Relaxed structures from a DFT study of CH3OH adsorbed on Rh(111) precovered with 6.0 Cl per nm²

They can include metastable forms and reference structures, such as a clean host or a free molecule. Learned potentials proposed many of the starting structures, and made any amorphous part.

A slab (CCl6H4ORh64), relaxed in rev-vdW-DF2 with the first 32 atoms held:
76
Lattice="10.7803 0 0 -5.3901 9.336 0 0 0 25" pbc="T T F"
Rh 0 1.556 6
Rh 2.695 1.556 6
Rh 5.39 1.556 6
Rh 8.085 1.556 6
Rh -1.347 3.89 6
Rh 1.347 3.89 6
Rh 4.043 3.89 6
Rh 6.738 3.89 6
Rh -2.695 6.224 6
Rh 0 6.224 6
Rh 2.695 6.224 6
Rh 5.39 6.224 6
Rh -4.043 8.558 6
Rh -1.348 8.558 6
Rh 1.348 8.558 6
Rh 4.043 8.558 6
Rh 1.347 0.778 8.2
Rh 4.043 0.778 8.2
Rh 6.738 0.778 8.2
Rh 9.433 0.778 8.2
Rh 0 3.112 8.2
Rh 2.695 3.112 8.2
Rh 5.39 3.112 8.2
Rh 8.085 3.112 8.2
Rh -1.347 5.446 8.2
Rh 1.347 5.446 8.2
Rh 4.043 5.446 8.2
Rh 6.738 5.446 8.2
Rh -2.695 7.78 8.2
Rh 0 7.78 8.2
Rh 2.695 7.78 8.2
Rh 5.39 7.78 8.2
Rh 0.014 0.006 10.402
Rh 2.683 0.016 10.377
Rh 1.344 2.349 10.389
Rh 4.057 2.332 10.369
Rh 6.739 2.343 10.366
Rh 9.416 2.329 10.376
Rh -2.7 4.677 10.425
Rh -0.008 4.665 10.357
Rh 2.694 4.666 10.355
Rh 5.387 4.679 10.42
Rh -1.343 6.996 10.367
Rh 1.343 7.017 10.366
Rh 4.03 6.996 10.372
Rh 6.73 7 10.365
Rh -0.012 9.332 10.362
Rh 2.708 9.332 10.369
Rh 8.093 1.55 12.523
Rh 5.388 1.551 12.511
Rh 1.337 3.894 12.505
Rh -2.686 6.206 12.55
Rh -0.02 6.235 12.529
Rh 2.69 6.235 12.521
Rh 1.339 8.544 12.52
Rh 4.048 8.542 12.55
Rh -4.04 8.603 12.533
Rh -1.336 8.566 12.522
Rh -0.013 1.554 12.576
Rh 2.708 1.571 12.567
Rh -1.375 3.876 12.572
Rh 4.052 3.872 12.552
Rh 6.73 3.926 12.6
Rh 5.359 6.218 12.576
Cl 6.711 0.66 14.416
Cl 1.29 5.57 14.416
Cl -2.6 7.815 14.418
Cl -0.737 2.656 14.562
Cl 3.412 2.736 14.607
Cl 4.663 7.404 14.567
O 6.568 3.727 14.802
H 5.626 3.513 14.982
H -2.665 4.844 15.546
H 6.503 5.611 15.746
C 7.061 4.666 15.786
H 6.98 4.207 16.783

A slab (CCl6H4ORh64), relaxed in rev-vdW-DF2 with the first 32 atoms held:
76
Lattice="10.7803 0 0 -5.3901 9.336 0 0 0 25" pbc="T T F"
Rh 0 1.556 6
Rh 2.695 1.556 6
Rh 5.39 1.556 6
Rh 8.085 1.556 6
Rh -1.347 3.89 6
Rh 1.347 3.89 6
Rh 4.043 3.89 6
Rh 6.738 3.89 6
Rh -2.695 6.224 6
Rh 0 6.224 6
Rh 2.695 6.224 6
Rh 5.39 6.224 6
Rh -4.043 8.558 6
Rh -1.348 8.558 6
Rh 1.348 8.558 6
Rh 4.043 8.558 6
Rh 1.347 0.778 8.2
Rh 4.043 0.778 8.2
Rh 6.738 0.778 8.2
Rh 9.433 0.778 8.2
Rh 0 3.112 8.2
Rh 2.695 3.112 8.2
Rh 5.39 3.112 8.2
Rh 8.085 3.112 8.2
Rh -1.347 5.446 8.2
Rh 1.347 5.446 8.2
Rh 4.043 5.446 8.2
Rh 6.738 5.446 8.2
Rh -2.695 7.78 8.2
Rh 0 7.78 8.2
Rh 2.695 7.78 8.2
Rh 5.39 7.78 8.2
Rh 2.696 0.009 10.362
Rh 8.081 0.02 10.374
Rh -1.337 2.324 10.373
Rh 4.025 2.336 10.414
Rh 6.722 2.326 10.372
Rh 1.345 2.353 10.372
Rh -2.699 4.676 10.368
Rh -0.017 4.664 10.37
Rh 2.695 4.679 10.38
Rh 5.398 4.655 10.368
Rh -1.342 6.999 10.369
Rh 1.346 7.005 10.358
Rh 4.035 7.002 10.359
Rh 6.723 7.003 10.377
Rh -0.008 9.332 10.421
Rh 5.394 9.321 10.401
Rh 8.085 1.545 12.536
Rh -1.35 3.893 12.52
Rh 1.328 3.907 12.547
Rh 6.728 3.886 12.519
Rh -2.698 6.206 12.524
Rh -0.011 6.215 12.548
Rh 2.693 6.234 12.502
Rh -4.072 8.531 12.53
Rh -1.327 8.552 12.547
Rh 4.058 8.582 12.548
Rh 5.358 1.535 12.598
Rh 0.016 1.553 12.555
Rh 2.679 1.588 12.565
Rh 4.054 3.891 12.555
Rh 5.393 6.205 12.554
Rh 1.329 8.583 12.551
Cl 8.101 3.087 14.42
Cl -2.641 7.674 14.424
Cl 2.72 8.017 14.442
Cl 0.702 5.125 14.546
Cl 4.681 5.067 14.548
Cl 1.351 1.51 14.582
O 5.103 1.728 14.826
H 4.132 1.841 14.904
H -0.219 9.081 15.553
C 5.543 0.75 15.801
H 6.637 0.759 15.777
H 5.188 1.058 16.795

A slab (CCl6H4ORh64), relaxed in rev-vdW-DF2 with the first 32 atoms held:
76
Lattice="10.7803 0 0 -5.3901 9.336 0 0 0 25" pbc="T T F"
Rh 0 1.556 6
Rh 2.695 1.556 6
Rh 5.39 1.556 6
Rh 8.085 1.556 6
Rh -1.347 3.89 6
Rh 1.347 3.89 6
Rh 4.043 3.89 6
Rh 6.738 3.89 6
Rh -2.695 6.224 6
Rh 0 6.224 6
Rh 2.695 6.224 6
Rh 5.39 6.224 6
Rh -4.043 8.558 6
Rh -1.348 8.558 6
Rh 1.348 8.558 6
Rh 4.043 8.558 6
Rh 1.347 0.778 8.2
Rh 4.043 0.778 8.2
Rh 6.738 0.778 8.2
Rh 9.433 0.778 8.2
Rh 0 3.112 8.2
Rh 2.695 3.112 8.2
Rh 5.39 3.112 8.2
Rh 8.085 3.112 8.2
Rh -1.347 5.446 8.2
Rh 1.347 5.446 8.2
Rh 4.043 5.446 8.2
Rh 6.738 5.446 8.2
Rh -2.695 7.78 8.2
Rh 0 7.78 8.2
Rh 2.695 7.78 8.2
Rh 5.39 7.78 8.2
Rh 2.691 0.011 10.367
Rh 8.091 0.001 10.362
Rh 1.329 2.334 10.368
Rh 4.051 2.333 10.366
Rh 6.745 2.35 10.372
Rh 9.417 2.337 10.402
Rh -2.687 4.677 10.411
Rh 0.01 4.664 10.386
Rh 2.692 4.676 10.355
Rh 5.372 4.668 10.372
Rh -1.34 6.991 10.368
Rh 1.352 7.024 10.372
Rh 4.035 7.004 10.426
Rh 6.73 6.995 10.362
Rh -5.382 9.327 10.369
Rh -0.014 9.334 10.368
Rh 2.695 1.541 12.526
Rh 5.372 1.562 12.524
Rh 8.076 1.595 12.529
Rh 1.326 3.868 12.507
Rh 4.038 3.892 12.521
Rh -2.668 6.212 12.53
Rh 0.015 6.234 12.541
Rh -4.042 8.559 12.522
Rh -1.342 8.572 12.525
Rh 1.344 8.562 12.525
Rh -0.009 1.54 12.551
Rh -1.348 3.892 12.601
Rh 6.722 3.908 12.571
Rh 5.357 6.208 12.567
Rh 2.678 6.264 12.577
Rh 4.076 8.548 12.569
Cl 6.643 0.834 14.423
Cl 2.629 3.007 14.422
Cl -2.61 7.789 14.424
Cl 10.166 0.382 14.562
Cl 5.881 4.973 14.557
Cl 1.258 6.298 14.611
O -0.939 3.898 14.779
H -0.298 4.628 14.933
H 8.204 3.018 15.645
C -1.89 3.841 15.868
H -2.45 4.783 15.95
H -1.344 3.629 16.798
